Relaxed point defects in In3Ba5HfTa3O18 (P1)

Each is one defect in a periodic cell, named by the atoms that it adds and removes. Nearby atoms may have rearranged, and its site needn't be the most stable one. Unless it was free, the lattice is the bulk crystal's, which may come from another functional.

One In vacancy (Ba10Hf2In5O36Ta6, net moment 1 μB), relaxed in r2SCAN:
59
Lattice="-5.0702 -8.7833 0.0074 -10.1437 0.0019 0.0003 -18.6023 2.9303 -9.5699" pbc="T T T"
In -24.162 -2.066 -8.875
Ba -29.59 -4.386 -8.412
Ba -19.445 1.464 -8.365
O -27.086 -5.885 -8.279
O -24.483 -4.252 -8.266
O -27.168 -2.901 -8.294
O -22.11 -2.876 -8.262
O -19.398 -1.479 -8.271
O -27.159 -0.02 -8.294
O -21.963 0.116 -8.308
O -24.454 1.57 -8.293
O -22 -5.796 -8.237
Ta -22.812 -4.423 -7.163
Ta -17.718 -1.449 -7.183
Ta -22.839 1.442 -7.199
O -18.592 -5.859 -5.98
O -23.661 -5.77 -6.036
O -21.162 -4.354 -6.015
Ba -16.064 -4.398 -6.018
O -18.585 -2.899 -5.961
Ba -21.119 -1.428 -5.99
O -18.577 -0.067 -6.002
Ba -16.057 1.428 -6
O -21.231 1.498 -5.999
O -23.62 -2.994 -5.895
O -16.145 -1.484 -5.925
O -13.501 0.078 -5.939
Hf -19.446 -4.385 -4.774
Hf -14.348 -1.46 -4.825
In -14.389 -7.313 -4.704
Ba -17.722 -7.328 -3.553
O -12.524 -7.298 -3.625
O -20.277 -5.882 -3.6
O -15.296 -5.699 -3.59
O -10.194 -2.93 -3.575
O -12.676 -1.485 -3.571
Ba -17.792 -1.388 -3.556
O -10.236 -0.131 -3.601
O -15.203 0.033 -3.591
O -17.738 -4.389 -3.55
Ba -12.69 -4.412 -3.534
O -15.229 -2.935 -3.548
Ta -11.023 -7.321 -2.37
Ta -16.072 -4.351 -2.414
Ta -10.978 -1.429 -2.348
O -6.779 -2.901 -1.367
O -9.32 -7.302 -1.306
O -11.69 -5.874 -1.257
O -11.836 -2.903 -1.288
O -6.633 0.041 -1.262
Ba -9.279 -4.383 -1.151
O -14.511 -4.314 -1.153
O -9.402 -1.565 -1.239
Ba -4.242 -1.469 -1.176
O -11.89 -0.13 -1.24
O -6.75 -5.689 -1.148
In -7.604 -7.333 -0.013
In -12.659 -4.409 -0.009
In -7.609 -1.451 -0.004
